Relaxed structures from a DFT study of one Pd atom on free-standing pristine monolayer 1H-NbS2

They can include metastable forms and reference structures, such as a clean host or a free molecule. Learned potentials proposed many of the starting structures, and made any amorphous part.

A slab (Nb16PdS32), relaxed in rev-vdW-DF2:
49
Lattice="13.3287 0 0 -6.6643 11.543 0 0 0 17" pbc="T T F"
S 4.997 0.93 6.53
S 8.321 0.932 6.533
S 6.663 3.849 6.453
S 3.304 3.868 6.536
S 10.017 3.87 6.533
S 4.967 6.748 6.536
S 8.357 6.751 6.53
S -0.007 3.822 6.649
S -1.666 6.739 6.593
S 1.654 6.74 6.607
S -3.358 9.634 6.637
S -0.005 9.616 6.595
S 1.64 0.949 6.69
S 11.689 0.947 6.7
S 3.351 9.637 6.651
S 6.663 9.648 6.692
Nb 3.434 1.974 8.106
Nb 6.657 1.99 8.07
Nb 9.893 1.983 8.104
Nb 5.052 4.779 8.07
Nb 8.27 4.783 8.07
Nb 6.671 7.582 8.107
Nb -1.691 4.805 8.159
Nb 1.688 4.79 8.164
Nb -3.353 7.691 8.159
Nb -0.01 7.7 8.161
Nb 3.36 7.685 8.165
Nb -1.673 10.602 8.159
Nb 1.658 10.606 8.16
Nb 0.013 1.936 8.285
Nb -4.972 10.568 8.277
Nb 4.994 10.565 8.286
S 5.053 0.989 9.684
S 8.268 0.993 9.68
S 6.665 3.848 9.681
S 3.384 3.882 9.683
S 9.939 3.886 9.68
S -1.673 6.735 9.722
S 1.659 6.737 9.715
S 4.994 6.67 9.684
S 8.335 6.672 9.683
S -0.005 9.623 9.721
S 1.869 1.072 9.772
S 11.458 1.081 9.76
S -0.008 3.905 9.764
S 6.672 9.388 9.771
S -3.286 9.592 9.77
S 3.278 9.597 9.764
Pd 13.318 0.005 10.547

A slab (Nb16PdS32), relaxed in rev-vdW-DF2:
49
Lattice="13.3287 0 0 -6.6643 11.543 0 0 0 17" pbc="T T F"
S 4.998 1.002 6.288
S 8.328 1.014 6.321
S 11.658 1.004 6.291
S 0.003 3.887 6.345
S 3.321 3.888 6.346
S 6.671 3.883 6.32
S 9.984 3.883 6.319
S -1.668 6.781 6.341
S 1.658 6.776 6.325
S 4.992 6.781 6.347
S 8.329 6.771 6.288
S -0.009 9.656 6.34
S 3.333 9.656 6.345
S 1.662 1.013 6.374
S -3.322 9.652 6.367
S 6.652 9.656 6.372
Nb -0.059 1.944 7.905
Nb 3.396 1.939 7.903
Nb 6.647 1.956 7.885
Nb 10.015 1.954 7.886
Nb -1.7 4.832 7.889
Nb 5.031 4.827 7.89
Nb 1.664 4.86 7.901
Nb 8.33 4.865 7.885
Nb -3.383 7.695 7.902
Nb 0.007 7.732 7.9
Nb 3.32 7.731 7.901
Nb 6.718 7.693 7.901
Nb -4.991 10.615 7.895
Nb -1.657 10.684 7.903
Nb 1.661 10.658 7.889
Nb 4.986 10.682 7.904
S 3.336 3.899 9.45
S 4.99 6.762 9.447
S 5.017 1.013 9.504
S 8.328 1.018 9.452
S 11.638 1.015 9.503
S 1.663 1.091 9.456
S -0.013 3.9 9.451
S 6.675 3.881 9.453
S 9.98 3.882 9.453
S 8.329 6.75 9.502
S -1.665 6.762 9.451
S 1.658 6.777 9.48
S -3.251 9.61 9.464
S 6.585 9.616 9.456
S 0.01 9.663 9.453
S 3.315 9.664 9.45
Pd -4.996 10.619 10.712

A slab (Nb16PdS32), relaxed in rev-vdW-DF2:
49
Lattice="13.3287 0 0 -6.6643 11.543 0 0 0 17" pbc="T T F"
S 3.459 8.838 6.117
S 1.515 6.609 7.132
S 5.238 6.63 7.157
S -0.014 3.766 7.31
S 3.376 3.8 7.291
S -1.623 6.707 7.321
S 11.487 0.801 7.352
S 1.685 0.966 7.398
S 5.07 0.978 7.423
S 6.736 3.844 7.386
S 10.018 3.794 7.382
S 8.453 6.719 7.358
S -3.209 9.635 7.383
S 6.805 9.592 7.366
Nb 3.086 10.599 7.48
S 0.356 9.748 7.569
S 8.301 0.983 7.651
Nb 3.347 7.571 8.345
Nb 1.694 4.761 8.81
Nb 0.015 1.933 8.947
Nb 3.396 1.968 8.931
Nb -1.615 4.78 8.906
Nb 5.012 4.807 8.854
Nb -3.222 7.691 8.934
Nb 0.006 7.684 8.856
Nb 6.781 7.672 8.864
Nb 8.4 4.809 8.966
Nb -4.883 10.588 8.957
Nb -1.607 10.627 8.984
Pd 5.497 10.74 9.009
Nb 6.63 2.061 9.063
Nb 10.02 2.068 9.087
S 3.343 9.642 9.672
Nb 1.283 10.924 9.681
S 1.814 6.798 10.226
S 4.912 6.875 10.232
S 3.338 3.916 10.437
S 1.7 1.003 10.492
S 0.077 3.867 10.461
S 6.637 4.021 10.537
S -1.568 6.696 10.471
S 8.384 6.786 10.486
S -3.253 9.634 10.52
S 6.844 9.566 10.52
S 5.005 0.979 10.572
S 11.731 1.002 10.566
S 10.084 3.956 10.581
S -0.137 9.405 10.721
S 8.373 1.321 10.883

A slab (Nb16PdS32), relaxed in rev-vdW-DF2:
49
Lattice="13.3287 0 0 -6.6643 11.543 0 0 0 17" pbc="T T F"
S 3.619 3.63 6.118
S 1.539 6.956 6.278
S 5.046 0.829 6.423
S 1.662 0.884 6.435
S 5.005 6.724 6.43
S 11.522 0.833 6.48
S 8.346 0.889 6.515
S 6.822 3.784 6.463
S -3.357 9.545 6.534
S 3.301 9.544 6.483
S -0.084 9.554 6.527
S 6.679 9.57 6.504
S 8.387 6.694 6.56
S 10.159 3.852 6.77
S -1.689 6.568 6.767
S 0.01 3.824 7.329
Nb 2.151 4.968 7.316
Nb 3.444 1.83 7.914
Nb 5.13 4.774 7.936
Pd -0.117 1.412 7.991
Nb 6.631 1.863 8.036
Nb 3.328 7.617 8.018
Nb 4.946 10.476 8.043
Nb -5.001 10.562 8.05
Nb 9.915 1.836 8.136
Nb 8.309 4.8 8.144
Nb 6.675 7.616 8.066
Nb -0.027 7.7 8.14
Nb -1.72 10.548 8.096
Nb 1.602 10.483 8.069
Nb -3.383 7.703 8.183
Nb -1.783 4.861 8.655
S 3.364 3.862 9.349
S 1.588 6.354 9.427
Nb 0.97 3.573 9.52
S 8.254 0.864 9.643
S 11.564 0.854 9.633
S 4.939 0.968 9.617
S 1.609 1.195 9.647
S 6.621 3.789 9.614
S 4.976 6.669 9.572
S 3.283 9.506 9.617
S 6.655 9.6 9.6
S 8.272 6.72 9.705
S -0.044 9.591 9.682
S -3.401 9.672 9.69
S 9.783 3.694 9.841
S -1.709 6.925 9.868
S -0.744 4.124 10.882

A slab (Nb16PdS32), relaxed in rev-vdW-DF2:
49
Lattice="13.3287 0 0 -6.6643 11.543 0 0 0 17" pbc="T T F"
Pd 4.999 10.581 6.288
S 1.685 0.974 7.496
S 4.996 0.978 7.548
S 8.305 0.976 7.498
S 11.659 1.052 7.545
S 3.343 3.841 7.547
S 6.648 3.842 7.546
S -1.675 6.738 7.52
S 4.997 6.71 7.497
S 8.332 6.722 7.547
S -3.322 9.624 7.547
S 3.252 9.577 7.545
S 6.746 9.572 7.535
S 0.004 3.86 7.552
S 9.983 3.86 7.55
S 1.657 6.724 7.553
S -0.018 9.625 7.551
Nb 0.065 1.899 9.098
Nb 3.316 1.916 9.115
Nb 6.681 1.915 9.115
Nb 9.936 1.905 9.096
Nb -1.668 4.822 9.1
Nb 1.7 4.789 9.111
Nb 4.998 4.827 9.115
Nb 8.294 4.794 9.111
Nb -3.326 7.692 9.1
Nb -0.013 7.691 9.1
Nb 3.387 7.652 9.098
Nb 6.615 7.655 9.097
Nb -4.989 10.644 9.097
Nb -1.672 10.619 9.111
Nb 1.653 10.643 9.096
Nb 5.007 10.576 9.104
S 11.659 0.974 10.627
S 3.32 9.617 10.628
S 6.675 9.613 10.632
S 1.666 0.963 10.712
S 4.996 0.975 10.68
S 8.325 0.965 10.709
S -0.011 3.849 10.654
S 3.339 3.844 10.68
S 6.652 3.844 10.681
S 9.999 3.848 10.655
S -1.675 6.738 10.676
S 1.66 6.742 10.653
S 4.997 6.733 10.712
S 8.329 6.742 10.659
S -3.341 9.616 10.66
S 0.001 9.617 10.655
